Relaxed crystal structures

BaAgHg (P-6m2), relaxed in r2SCAN:
{"group": "P-6m2", "cell": {"a": 4.97, "c": 4.346}, "sites": [["Ba", "1a", 0, 0, 0], ["Ag", "1d", "1/3", "2/3", 0.5], ["Hg", "1f", "2/3", "1/3", 0.5]]}

Ba2AgCd (Amm2), relaxed in r2SCAN:
{"group": "Amm2", "cell": {"a": 5.169, "b": 4.761, "c": 12.488}, "sites": [["Ba", "2a", 0, 0, 0], ["Ba", "2b", 0.5, 0, 0.2798], ["Ag", "2a", 0, 0, 0.7003], ["Cd", "2b", 0.5, 0, 0.5752]]}

Ba2Ag3In (Cm), relaxed in r2SCAN:
{"group": "Cm", "cell": {"a": 11.465, "b": 5.087, "c": 8.226, "beta": 132.96}, "sites": [["Ba", "2a", 0, 0, 0], ["Ba", "2a", 0.105, 0, 0.603], ["Ag", "2a", 0.3883, 0, 0.1979], ["Ag", "2a", 0.3898, 0, 0.5777], ["Ag", "2a", 0.711, 0, 0.0284], ["In", "2a", 0.722, 0, 0.4011]]}

Ba2Ag3In (Cm), relaxed in PBEsol:
{"group": "Cm", "cell": {"a": 11.196, "b": 5, "c": 8.012, "beta": 132.37}, "sites": [["Ba", "2a", 0, 0, 0], ["Ba", "2a", 0.113, 0, 0.6115], ["Ag", "2a", 0.3914, 0, 0.2059], ["Ag", "2a", 0.3954, 0, 0.579], ["Ag", "2a", 0.7129, 0, 0.0283], ["In", "2a", 0.725, 0, 0.4015]]}

Ba3Mg4Ag4 (Immm), relaxed in r2SCAN:
{"group": "Immm", "cell": {"a": 4.648, "b": 8.482, "c": 15.992}, "sites": [["Ba", "2a", 0, 0, 0], ["Ba", "4j", 0.5, 0, 0.3782], ["Mg", "8l", 0, 0.3108, 0.3209], ["Ag", "4h", 0, 0.1979, 0.5], ["Ag", "4i", 0, 0, 0.2204]]}

Ba3Ag4Cd4 (Immm), relaxed in r2SCAN:
{"group": "Immm", "cell": {"a": 4.586, "b": 4.82, "c": 29.373}, "sites": [["Ba", "2a", 0, 0, 0], ["Ba", "4j", 0.5, 0, 0.3519], ["Ag", "4i", 0, 0, 0.4521], ["Ag", "4j", 0.5, 0, 0.1944], ["Cd", "4i", 0, 0, 0.2509], ["Cd", "4j", 0.5, 0, 0.0981]]}

Ba3Ag4Cd4 (Immm), relaxed in r2SCAN:
{"group": "Immm", "cell": {"a": 4.774, "b": 8.133, "c": 15.951}, "sites": [["Ba", "2a", 0, 0, 0], ["Ba", "4j", 0.5, 0, 0.3677], ["Cd", "8l", 0, 0.3118, 0.3302], ["Ag", "4h", 0, 0.1797, 0.5], ["Ag", "4i", 0, 0, 0.2169]]}
